Y2CAt2 (P-3m1)

This crystal was built from Lu2CAt2 (P-3m1; itself a constructed crystal) by replacing Lu by In, then replacing In by Y.

Structure relaxed by r2SCAN+D3(BJ) in the program VASP. Also run on that structure: the hybrid HSE06+D3(BJ) (VASP) and OFR2 (VASP). Relaxed separately: rev-vdW-DF2 (VASP).

Computing times, on virtual CPUs of a shared Intel Xeon server
Method | k-points | One run
r2SCAN+D3(BJ) (VASP) | 12×12×4 | 3.1 min on 2 CPUs
rev-vdW-DF2 (VASP) | 12×12×4 | 3.4 min on 1 CPU
OFR2 (VASP) | 12×12×4 | 4.4 min on 1 CPU
rSCAN (VASP) | 12×12×4 | 8.3 min on 1 CPU
HSE06+D3(BJ) (VASP) | 7×7×2 | 6.1 min on 16 CPUs
One run is the wall time to compute the 5-atom cell from scratch, at fixed geometry with those k-points, plus any analysis of its bands, orbitals and charges, which differs between methods.

The formation energy's elemental references include diamond-cubic C. Spin-orbit coupling splits the 6p bands of At by 2 eV or more, so the gaps, masses and densities of states of a method without it are rough. OFR2 is an orbital-free form of r2SCAN, made for metals, which takes the density's Laplacian in place of the kinetic energy density. OFR2 typically makes a semiconductor's gap 1.0 eV too narrow.

data_Y2CAt2
_symmetry_space_group_name_H-M 'P-3m1'
_symmetry_Int_Tables_number 164
_cell_length_a 3.903
_cell_length_b 3.903
_cell_length_c 10.739
_cell_angle_alpha 90
_cell_angle_beta 90
_cell_angle_gamma 120
loop_
_atom_site_label
_atom_site_fract_x
_atom_site_fract_y
_atom_site_fract_z
C1 0 0 0
Y1 0.3333 0.6667 0.1208
At1 0.6667 0.3333 0.3309

Band gap (eV): r2SCAN+D3(BJ) gives 0.44, HSE06+D3(BJ) gives 0.78, rev-vdW-DF2 gives 0.04, OFR2 gives 0.31
Formation energy (eV/atom): r2SCAN+D3(BJ) gives −1.207, rev-vdW-DF2 gives −1.018
Volume per atom (Å³): r2SCAN+D3(BJ) gives 28.33, rev-vdW-DF2 gives 28.04

In r2SCAN+D3(BJ) the gap is indirect; the valence edge is mainly At p; the conduction edge is mainly Y d.